Relaxed structures from a DFT study of the aqueous cleavage of the Si-Cl bond of Si(SiH3)3-Cl (a cluster model of silicon after a halogen's etch) by water; 3 further explicit waters

They can include metastable forms and fragments. Learned potentials proposed many of the starting structures.

The reactants' complex (1 Cl, 17 H, 4 O and 4 Si atoms, singlet), relaxed in B3LYP-D4 in a continuum of water:
26
pbc="F F F"
Si 0.55 2.226 2.005
Si 0.901 -0.093 1.899
Si -0.958 -1.417 2.455
Si 2.091 -0.817 0.011
Cl 2.343 -0.513 3.458
O -0.343 -0.404 -3.714
O -1.088 0.472 -0.014
O -1.474 -1.756 -1.602
O -0.239 1.866 -2.175
H 1.437 2.826 3.038
H 0.862 2.859 0.698
H -0.86 2.528 2.363
H -0.725 -2.084 3.763
H -1.171 -2.466 1.425
H -2.187 -0.589 2.559
H 3.417 -0.144 0.005
H 2.313 -2.284 0.117
H 1.399 -0.526 -1.265
H -0.98 -0.379 -4.444
H -0.229 1.105 -2.809
H -1.374 -1.018 -0.954
H -1.912 0.876 0.295
H -0.922 -2.471 -1.252
H -0.764 -0.973 -3.021
H 0.689 2.129 -2.079
H -0.777 1.047 -0.763

The products' complex (1 Cl, 17 H, 4 O and 4 Si atoms, singlet), relaxed in B3LYP-D4 in a continuum of water:
26
pbc="F F F"
Si 0.862 -0.795 -2.582
Si 0.197 0.857 -1.05
Si 1.864 1.139 0.59
Si -0.17 2.893 -2.17
Cl -2.229 1.96 1.949
O -2.115 -0.907 3.115
O 0.958 -3.002 1.046
O -1.235 0.299 -0.35
O -1.397 -1.96 0.906
H -0.192 -1.018 -3.607
H 1.131 -2.086 -1.894
H 2.107 -0.349 -3.261
H 1.977 -0.082 1.432
H 1.574 2.297 1.476
H 3.173 1.375 -0.078
H -1.207 2.741 -3.225
H 1.101 3.329 -2.808
H -0.612 3.95 -1.221
H -2.156 0.049 2.846
H -1.322 -1.123 0.331
H 1.582 -2.358 1.42
H 1.286 -3.165 0.146
H -1.618 0.882 0.372
H -1.663 -1.606 1.842
H -0.461 -2.369 0.968
H -1.436 -0.95 3.807

An intermediate (1 Cl, 17 H, 4 O and 4 Si atoms, singlet), relaxed in B3LYP-D4 in a continuum of water:
26
pbc="F F F"
Si -2.346 -2.108 0.259
Si -0.858 -0.749 -0.925
Si 0.431 -1.699 -2.628
Si -1.279 1.552 -1.009
Cl -2.712 -0.824 -2.718
O 0.504 -0.759 0.385
O -0.083 0.388 2.623
O 1.797 2.342 2.041
O 2.539 0.752 -0.105
H -1.804 -2.471 1.601
H -3.64 -1.41 0.468
H -2.595 -3.371 -0.483
H 1.835 -1.933 -2.183
H -0.137 -3.01 -3.037
H 0.476 -0.804 -3.812
H -1.023 2.082 -2.373
H -0.405 2.305 -0.063
H -2.689 1.842 -0.642
H 0.242 -0.4 1.303
H 1.352 -0.245 0.149
H 0.146 -0.1 3.428
H 0.571 1.125 2.56
H 1.396 3.183 1.769
H 2.458 2.582 2.71
H 3.411 0.35 0.033
H 2.412 1.379 0.647
